Relaxed structures from a DFT study of the Ta-terminated rock-salt TaN(111) / Si-terminated fluorite CoSi2(111) junction

They can include metastable forms and reference structures, such as a clean host or a free molecule. Learned potentials proposed many of the starting structures, and made any amorphous part.

The stack (37 Co, 52 N, 74 Si and 52 Ta atoms), relaxed in r2SCAN under constraints:
215
Lattice="11.2426 0 0 -5.6213 9.7364 0 0 0 35" pbc="T T F"
N 1.73 0.499 6.5
N 9.945 1.248 6.5
N 6.919 1.997 6.5
N 3.892 2.746 6.5
N 0.865 3.495 6.5
N -2.162 4.244 6.5
N 6.054 4.993 6.5
N 3.027 5.742 6.5
N 0 6.491 6.5
N -3.027 7.24 6.5
N 5.189 7.989 6.5
N 2.162 8.738 6.5
N -0.865 9.487 6.5
Ta 6.486 0.25 7.764
Ta 3.459 0.999 7.764
Ta 0.432 1.748 7.764
Ta 8.648 2.497 7.764
Ta 5.621 3.245 7.764
Ta 2.594 3.994 7.764
Ta -0.432 4.743 7.764
Ta 7.783 5.492 7.764
Ta 4.756 6.241 7.764
Ta 1.73 6.99 7.764
Ta -1.297 7.739 7.764
Ta -4.324 8.488 7.764
Ta 3.892 9.237 7.764
N 0 0 9.028
N 8.216 0.749 9.028
N 5.189 1.498 9.028
N 2.162 2.247 9.028
N -0.865 2.996 9.028
N 7.351 3.745 9.028
N 4.324 4.494 9.028
N 1.297 5.243 9.028
N -1.73 5.992 9.028
N 6.486 6.741 9.028
N 3.459 7.49 9.028
N 0.432 8.238 9.028
N -2.594 8.987 9.028
Ta 9.898 1.066 10.327
Ta -2.899 7.268 10.339
Ta -0.953 9.37 10.348
Ta 1.771 0.529 10.399
Ta 6.973 2.073 10.391
Ta 3.805 2.87 10.352
Ta 1.066 3.492 10.419
Ta -2.182 4.296 10.383
Ta 6.061 4.868 10.35
Ta 3.035 5.655 10.4
Ta -0.16 6.577 10.355
Ta 5.061 8.108 10.355
Ta 2.364 8.803 10.351
N 6.451 0.212 11.483
N 1.663 7.06 11.451
N 3.624 1.107 11.623
N 0.356 1.743 11.636
N 8.841 2.403 11.607
N -0.273 4.72 11.564
N 7.63 5.651 11.62
N 4.811 6.223 11.582
N -4.423 8.416 11.588
N 5.483 3.314 11.72
N -1.296 7.799 11.81
N 2.765 3.998 11.876
N 3.929 9.259 11.876
Ta 7.414 3.71 12.641
Ta -1.739 5.86 12.7
Ta -2.762 9.153 12.764
Ta 8.076 0.791 12.934
Ta 5.411 1.553 12.908
Ta 2.131 2.176 12.853
Ta -0.822 3.101 12.944
Ta 1.474 5.405 12.851
Ta 3.392 7.379 12.914
Ta 0.576 8.308 12.918
Ta 0.089 0.036 13.057
Ta 6.278 6.84 13.084
Ta 4.342 4.724 13.25
N -3.073 7.306 13.933
N 6.303 4.883 13.981
N -0.007 6.393 13.972
N -0.871 9.589 13.962
N 9.912 1.315 14.12
N 0.987 3.512 14.126
N -2.237 4.243 14.071
N 7.011 2.305 14.248
N 2.004 0.603 14.315
N 3.974 2.808 14.265
N 4.935 8.109 14.318
N 2.272 8.724 14.256
N 2.817 5.773 14.444
Ta -1.286 7.795 14.969
Ta 7.832 5.607 15.234
Ta 6.641 0.456 15.3
Ta -0.432 4.672 15.319
Ta -4.346 8.526 15.333
Ta 0.528 1.712 15.417
Ta 8.78 2.662 15.55
Ta 3.801 1.042 15.561
Ta 5.742 3.532 15.62
Ta 1.416 7.09 15.558
Ta 3.82 9.537 15.626
Ta 2.587 3.918 15.699
Ta 4.328 6.597 15.692
Co 6.217 5.881 17.065
Si -1.143 6.414 17.135
Si -2.501 8.585 17.127
Si -0.098 8.785 17.1
Si 7.895 4.447 17.489
Si 6.008 1.641 17.567
Si 9.996 1.635 17.613
Si 2.378 1.824 17.572
Si 4.221 4.746 17.624
Si 0.803 4.89 17.579
Si 2.704 7.949 17.631
Si 6.168 8.033 17.77
Co 8.061 0.521 18.082
Co -1.305 3.859 18.149
Co 0.576 0.512 18.158
Co 4.167 0.471 18.335
Co 6.066 3.704 18.442
Co -3.069 6.776 18.39
Co 0.704 7.076 18.373
Co 2.433 3.799 18.545
Co 4.429 6.899 18.534
Si 4.318 9.162 19.145
Si 8.04 2.636 19.152
Si 0.542 2.686 19.164
Si 4.247 2.615 19.265
Si 2.496 5.94 19.297
Si -3.239 9.093 19.31
Si 0.593 9.227 19.299
Si 6.252 5.822 19.356
Si -1.18 5.925 19.383
Si 0.556 0.513 20.649
Si 8.09 0.511 20.629
Si -1.304 3.741 20.636
Si 4.289 0.483 20.703
Si -3.134 6.953 20.737
Si 0.627 7.025 20.736
Si 6.175 3.709 20.751
Si 2.447 3.753 20.8
Si 4.351 6.975 20.799
Co 0.54 2.645 21.447
Co 8.095 2.652 21.429
Co 4.315 9.18 21.433
Co 4.313 2.623 21.534
Co -1.248 5.901 21.544
Co -3.204 9.128 21.502
Co 0.584 9.195 21.496
Co 2.455 5.928 21.557
Co 6.239 5.892 21.561
Si 2.412 1.562 22.283
Si 6.224 1.595 22.292
Si 9.937 1.578 22.294
Si 0.593 4.794 22.298
Si 4.334 4.809 22.292
Si 8.112 4.793 22.295
Si -1.29 8.083 22.29
Si 2.459 8.109 22.29
Si 6.17 8.078 22.298
Si 0.575 2.653 23.815
Si 4.323 2.653 23.815
Si 8.07 2.653 23.815
Si -1.299 5.899 23.815
Si 2.449 5.899 23.815
Si 6.197 5.899 23.815
Si -3.172 9.144 23.815
Si 0.575 9.144 23.815
Si 4.323 9.144 23.815
Co 2.449 1.571 24.589
Co 6.197 1.571 24.589
Co 9.944 1.571 24.589
Co 0.575 4.817 24.589
Co 4.323 4.817 24.589
Co 8.07 4.817 24.589
Co -1.299 8.062 24.589
Co 2.449 8.062 24.589
Co 6.197 8.062 24.589
Si 0.575 0.49 25.363
Si 4.323 0.49 25.363
Si 8.07 0.49 25.363
Si -1.299 3.735 25.363
Si 2.449 3.735 25.363
Si 6.197 3.735 25.363
Si -3.172 6.98 25.363
Si 0.575 6.98 25.363
Si 4.323 6.98 25.363
Si 2.449 1.571 26.891
Si 6.197 1.571 26.891
Si 9.944 1.571 26.891
Si 0.575 4.817 26.891
Si 4.323 4.817 26.891
Si 8.07 4.817 26.891
Si -1.299 8.062 26.891
Si 2.449 8.062 26.891
Si 6.197 8.062 26.891
Co 0.575 0.49 27.665
Co 4.323 0.49 27.665
Co 8.07 0.49 27.665
Co -1.299 3.735 27.665
Co 2.449 3.735 27.665
Co 6.197 3.735 27.665
Co -3.172 6.98 27.665
Co 0.575 6.98 27.665
Co 4.323 6.98 27.665
Si 0.575 2.653 28.439
Si 4.323 2.653 28.439
Si 8.07 2.653 28.439
Si -1.299 5.899 28.439
Si 2.449 5.899 28.439
Si 6.197 5.899 28.439
Si -3.172 9.144 28.439
Si 0.575 9.144 28.439
Si 4.323 9.144 28.439

The stack (36 Co, 52 N, 72 Si and 52 Ta atoms), relaxed in r2SCAN under constraints:
212
Lattice="11.2426 0 0 -5.6213 9.7364 0 0 0 35" pbc="T T F"
N 1.73 0.499 6.5
N 9.945 1.248 6.5
N 6.919 1.997 6.5
N 3.892 2.746 6.5
N 0.865 3.495 6.5
N -2.162 4.244 6.5
N 6.054 4.993 6.5
N 3.027 5.742 6.5
N 0 6.491 6.5
N -3.027 7.24 6.5
N 5.189 7.989 6.5
N 2.162 8.738 6.5
N -0.865 9.487 6.5
Ta 6.486 0.25 7.764
Ta 3.459 0.999 7.764
Ta 0.432 1.748 7.764
Ta 8.648 2.497 7.764
Ta 5.621 3.245 7.764
Ta 2.594 3.994 7.764
Ta -0.432 4.743 7.764
Ta 7.783 5.492 7.764
Ta 4.756 6.241 7.764
Ta 1.73 6.99 7.764
Ta -1.297 7.739 7.764
Ta -4.324 8.488 7.764
Ta 3.892 9.237 7.764
N 0 0 9.028
N 8.216 0.749 9.028
N 5.189 1.498 9.028
N 2.162 2.247 9.028
N -0.865 2.996 9.028
N 7.351 3.745 9.028
N 4.324 4.494 9.028
N 1.297 5.243 9.028
N -1.73 5.992 9.028
N 6.486 6.741 9.028
N 3.459 7.49 9.028
N 0.432 8.238 9.028
N -2.594 8.987 9.028
Ta 9.864 1.382 10.33
Ta -2.156 4.088 10.347
Ta 3.174 5.774 10.336
Ta -0.099 6.619 10.348
Ta -2.863 7.308 10.338
Ta 5.124 7.816 10.333
Ta -0.928 9.301 10.346
Ta 1.773 0.558 10.414
Ta 7.069 1.97 10.385
Ta 3.881 2.818 10.425
Ta 0.8 3.398 10.351
Ta 5.924 5.057 10.362
Ta 2.145 8.764 10.401
N 7.767 5.511 11.478
N -4.359 8.384 11.522
N 3.667 0.979 11.627
N 5.743 3.194 11.645
N 2.449 4.164 11.583
N -0.429 4.766 11.632
N 1.691 6.863 11.552
N 4.026 9.268 11.575
N 6.369 0.272 11.662
N 0.279 1.781 11.713
N 8.661 2.521 11.835
N 4.748 6.315 11.817
N -1.266 7.662 11.863
Ta 2.208 2.256 12.6
Ta 4.291 4.426 12.718
Ta 8.217 0.639 12.829
Ta -2.678 9.034 12.818
Ta 3.298 7.606 12.864
Ta 0.563 8.225 12.941
Ta -5.491 9.728 12.892
Ta 7.421 3.896 12.975
Ta 1.249 5.277 13.05
Ta -1.873 5.867 12.993
Ta 6.557 6.685 12.975
Ta 5.273 1.538 13.082
Ta -0.947 3.129 13.118
N 10 1.177 14.05
N 5.055 8.025 14.038
N 1.851 0.739 14.073
N 3.815 2.863 14.051
N 1.011 3.471 14.117
N 3.084 5.702 14.094
N -0.81 9.374 14.127
N 7.059 1.993 14.211
N 5.896 5.032 14.181
N -0.153 6.471 14.197
N -2.884 7.318 14.189
N 2.299 8.888 14.33
N 8.865 4.08 14.497
Ta -4.361 8.613 15.071
Ta 3.614 1.063 15.22
Ta -0.51 4.659 15.309
Ta 1.713 7.006 15.256
Ta 0.443 1.74 15.364
Ta 5.581 3.352 15.381
Ta 7.645 5.676 15.448
Ta 6.539 0.28 15.54
Ta 2.648 4.015 15.53
Ta 4.668 6.46 15.458
Ta -1.171 7.747 15.572
Ta 3.944 9.445 15.606
Ta 8.281 2.681 16.042
Si -2.844 9.134 17.012
Si 2.612 1.901 17.378
Si 4.519 4.776 17.45
Si 0.97 5.05 17.404
Si 6.317 7.788 17.374
Si 10.252 1.494 17.484
Si 2.63 7.967 17.473
Si 6.374 1.685 17.579
Si -2.672 4.877 17.589
Co 0.402 7.332 17.673
Co 0.92 0.378 17.989
Co 4.549 0.457 17.969
Co 8.308 0.469 17.971
Co -0.887 3.676 17.991
Co 6.557 3.843 17.96
Co -2.762 7.081 18.043
Co 4.518 6.944 18.222
Co 2.666 3.869 18.31
Si 4.557 2.705 18.948
Si 8.392 2.66 18.894
Si -0.936 5.917 18.922
Si 4.602 9.129 18.932
Si 0.813 9.2 18.932
Si 0.869 2.62 18.985
Si 6.517 5.934 18.957
Si 2.707 5.957 19.055
Si -2.864 9.149 19.208
Si 0.849 0.49 20.424
Si 4.605 0.541 20.437
Si 8.349 0.511 20.385
Si -0.982 3.747 20.41
Si 6.489 3.779 20.41
Si 0.829 7.058 20.43
Si -2.863 6.988 20.454
Si 4.608 6.998 20.515
Si 2.723 3.779 20.565
Co 8.364 2.685 21.147
Co 0.852 2.632 21.231
Co 4.633 2.688 21.197
Co -0.984 5.909 21.177
Co 6.506 5.932 21.213
Co 0.85 9.196 21.189
Co 4.597 9.19 21.199
Co 2.682 5.975 21.26
Co -2.881 9.17 21.308
Si 2.754 1.608 22.025
Si 6.505 1.613 22.003
Si 10.202 1.601 22.01
Si 0.845 4.813 22.026
Si 8.377 4.834 22.002
Si 4.607 4.86 22.007
Si -0.995 8.074 22.023
Si 2.726 8.135 22.02
Si 6.465 8.089 22.02
Si 0.858 2.679 23.535
Si 4.605 2.679 23.535
Si 8.353 2.679 23.535
Si -1.016 5.925 23.535
Si 2.732 5.925 23.535
Si 6.479 5.925 23.535
Si -2.89 9.17 23.535
Si 0.858 9.17 23.535
Si 4.605 9.17 23.535
Co 2.732 1.597 24.309
Co 6.479 1.597 24.309
Co 10.227 1.597 24.309
Co 0.858 4.843 24.309
Co 4.605 4.843 24.309
Co 8.353 4.843 24.309
Co -1.016 8.088 24.309
Co 2.732 8.088 24.309
Co 6.479 8.088 24.309
Si 0.858 0.515 25.082
Si 4.605 0.515 25.082
Si 8.353 0.515 25.082
Si -1.016 3.761 25.082
Si 2.732 3.761 25.082
Si 6.479 3.761 25.082
Si -2.89 7.006 25.082
Si 0.858 7.006 25.082
Si 4.605 7.006 25.082
Si 2.732 1.597 26.611
Si 6.479 1.597 26.611
Si 10.227 1.597 26.611
Si 0.858 4.843 26.611
Si 4.605 4.843 26.611
Si 8.353 4.843 26.611
Si -1.016 8.088 26.611
Si 2.732 8.088 26.611
Si 6.479 8.088 26.611
Co 0.858 0.515 27.385
Co 4.605 0.515 27.385
Co 8.353 0.515 27.385
Co -1.016 3.761 27.385
Co 2.732 3.761 27.385
Co 6.479 3.761 27.385
Co -2.89 7.006 27.385
Co 0.858 7.006 27.385
Co 4.605 7.006 27.385
Si 0.858 2.679 28.158
Si 4.605 2.679 28.158
Si 8.353 2.679 28.158
Si -1.016 5.925 28.158
Si 2.732 5.925 28.158
Si 6.479 5.925 28.158
Si -2.89 9.17 28.158
Si 0.858 9.17 28.158
Si 4.605 9.17 28.158

One of the parted halves (52 N and 52 Ta atoms), relaxed in r2SCAN with the first 39 atoms held:
104
Lattice="11.2426 0 0 -5.6213 9.7364 0 0 0 35" pbc="T T F"
N 1.73 0.499 6.5
N 9.945 1.248 6.5
N 6.919 1.997 6.5
N 3.892 2.746 6.5
N 0.865 3.495 6.5
N -2.162 4.244 6.5
N 6.054 4.993 6.5
N 3.027 5.742 6.5
N 0 6.491 6.5
N -3.027 7.24 6.5
N 5.189 7.989 6.5
N 2.162 8.738 6.5
N -0.865 9.487 6.5
Ta 6.486 0.25 7.764
Ta 3.459 0.999 7.764
Ta 0.432 1.748 7.764
Ta 8.648 2.497 7.764
Ta 5.621 3.245 7.764
Ta 2.594 3.994 7.764
Ta -0.432 4.743 7.764
Ta 7.783 5.492 7.764
Ta 4.756 6.241 7.764
Ta 1.73 6.99 7.764
Ta -1.297 7.739 7.764
Ta -4.324 8.488 7.764
Ta 3.892 9.237 7.764
N 0 0 9.028
N 8.216 0.749 9.028
N 5.189 1.498 9.028
N 2.162 2.247 9.028
N -0.865 2.996 9.028
N 7.351 3.745 9.028
N 4.324 4.494 9.028
N 1.297 5.243 9.028
N -1.73 5.992 9.028
N 6.486 6.741 9.028
N 3.459 7.49 9.028
N 0.432 8.238 9.028
N -2.594 8.987 9.028
Ta 9.879 1.081 10.344
Ta 3.786 2.893 10.348
Ta 1.028 3.519 10.349
Ta 2.993 5.589 10.334
Ta -0.122 6.605 10.337
Ta -2.853 7.258 10.349
Ta 5.08 8.117 10.347
Ta 2.308 8.787 10.333
Ta -0.919 9.332 10.343
Ta 1.722 0.497 10.391
Ta 6.966 2.089 10.369
Ta -2.255 4.262 10.363
Ta 6.081 4.897 10.353
N -4.376 8.311 11.533
N 6.5 0.262 11.59
N 3.618 1.035 11.568
N 0.309 1.87 11.575
N -0.433 4.741 11.565
N 4.755 6.223 11.58
N 8.764 2.405 11.667
N 5.478 3.211 11.695
N 7.786 5.63 11.685
N 1.722 6.999 11.677
N 2.592 4.04 11.835
N -1.274 7.738 11.835
N 3.858 9.235 11.834
Ta 7.354 3.74 12.651
Ta 0.161 0.052 12.801
Ta 2.141 2.09 12.796
Ta -2.76 9.078 12.807
Ta 5.268 1.445 13.03
Ta -0.878 3.105 13.03
Ta 1.152 5.236 13.025
Ta -1.679 5.934 13.035
Ta 6.381 6.741 13.031
Ta 3.555 7.403 13.016
Ta 0.454 8.384 13.041
Ta 8.154 0.776 13.065
Ta 4.334 4.565 13.076
N 10.027 1.216 14.095
N 3.833 2.721 14.097
N 1.008 3.368 14.113
N 6.213 4.885 14.119
N -3.019 7.282 14.083
N 5.193 8.222 14.149
N -1.092 9.436 14.124
N 6.931 2.231 14.156
N -2.385 4.219 14.152
N 2.86 5.731 14.173
N 0.033 6.656 14.183
N 2.269 8.645 14.154
N 1.725 0.551 14.26
Ta 6.46 0.296 15.246
Ta -0.456 4.743 15.246
Ta 4.77 6.269 15.245
Ta 8.652 2.508 15.348
Ta -4.338 8.489 15.331
Ta 3.497 1.057 15.375
Ta 0.374 1.804 15.388
Ta 5.573 3.286 15.382
Ta 2.601 4.025 15.369
Ta 7.766 5.556 15.389
Ta 1.725 7.019 15.412
Ta -1.313 7.737 15.368
Ta 3.844 9.291 15.388

One of the parted halves (36 Co and 72 Si atoms), relaxed in r2SCAN with the first 54 atoms held:
108
Lattice="11.2426 0 0 -5.6213 9.7364 0 0 0 35" pbc="T T F"
Si 1.05 0.391 23.437
Si 4.797 0.391 23.437
Si 8.545 0.391 23.437
Si -0.824 3.636 23.437
Si 2.924 3.636 23.437
Si 6.671 3.636 23.437
Si -2.698 6.882 23.437
Si 1.05 6.882 23.437
Si 4.797 6.882 23.437
Co -0.824 1.473 24.211
Co 2.924 1.473 24.211
Co 6.671 1.473 24.211
Co -2.698 4.718 24.211
Co 1.05 4.718 24.211
Co 4.797 4.718 24.211
Co -4.571 7.963 24.211
Co -0.824 7.963 24.211
Co 2.924 7.963 24.211
Si 1.05 2.554 24.985
Si 4.797 2.554 24.985
Si 8.545 2.554 24.985
Si -0.824 5.8 24.985
Si 2.924 5.8 24.985
Si 6.671 5.8 24.985
Si -2.698 9.045 24.985
Si 1.05 9.045 24.985
Si 4.797 9.045 24.985
Si -0.824 1.473 26.513
Si 2.924 1.473 26.513
Si 6.671 1.473 26.513
Si -2.698 4.718 26.513
Si 1.05 4.718 26.513
Si 4.797 4.718 26.513
Si -4.571 7.963 26.513
Si -0.824 7.963 26.513
Si 2.924 7.963 26.513
Co 1.05 2.554 27.287
Co 4.797 2.554 27.287
Co 8.545 2.554 27.287
Co -0.824 5.8 27.287
Co 2.924 5.8 27.287
Co 6.671 5.8 27.287
Co -2.698 9.045 27.287
Co 1.05 9.045 27.287
Co 4.797 9.045 27.287
Si 1.05 0.391 28.061
Si 4.797 0.391 28.061
Si 8.545 0.391 28.061
Si -0.824 3.636 28.061
Si 2.924 3.636 28.061
Si 6.671 3.636 28.061
Si -2.698 6.882 28.061
Si 1.05 6.882 28.061
Si 4.797 6.882 28.061
Si -0.838 1.461 17.414
Si 2.909 1.461 17.414
Si 6.656 1.462 17.414
Si -2.713 4.707 17.414
Si 1.035 4.706 17.415
Si 4.782 4.706 17.415
Si -4.586 7.952 17.413
Si -0.838 7.951 17.414
Si 2.909 7.952 17.414
Co 1.035 2.543 18.076
Co 4.782 2.543 18.076
Co 8.53 2.544 18.075
Co -0.839 5.788 18.075
Co 2.908 5.789 18.076
Co 6.656 5.789 18.076
Co -2.712 9.034 18.075
Co 1.035 9.035 18.075
Co 4.782 9.034 18.075
Si 1.036 0.38 18.84
Si 4.783 0.38 18.84
Si 8.531 0.38 18.84
Si -0.838 3.625 18.84
Si 2.909 3.626 18.84
Si 6.657 3.626 18.84
Si -2.712 6.871 18.84
Si 1.035 6.871 18.84
Si 4.783 6.871 18.84
Si 1.037 2.546 20.363
Si 4.785 2.546 20.363
Si 8.532 2.546 20.363
Si -0.836 5.791 20.363
Si 2.911 5.791 20.363
Si 6.658 5.791 20.363
Si -2.71 9.037 20.362
Si 1.037 9.037 20.363
Si 4.785 9.037 20.363
Co 1.036 0.381 21.143
Co 4.784 0.381 21.143
Co 8.531 0.381 21.143
Co -0.838 3.627 21.144
Co 2.91 3.626 21.143
Co 6.657 3.627 21.143
Co -2.711 6.872 21.143
Co 1.037 6.872 21.143
Co 4.784 6.872 21.143
Si -0.838 1.463 21.899
Si 2.91 1.462 21.899
Si 6.657 1.463 21.899
Si -2.712 4.709 21.898
Si 1.036 4.708 21.899
Si 4.784 4.708 21.899
Si -4.585 7.954 21.898
Si -0.837 7.953 21.899
Si 2.91 7.954 21.898
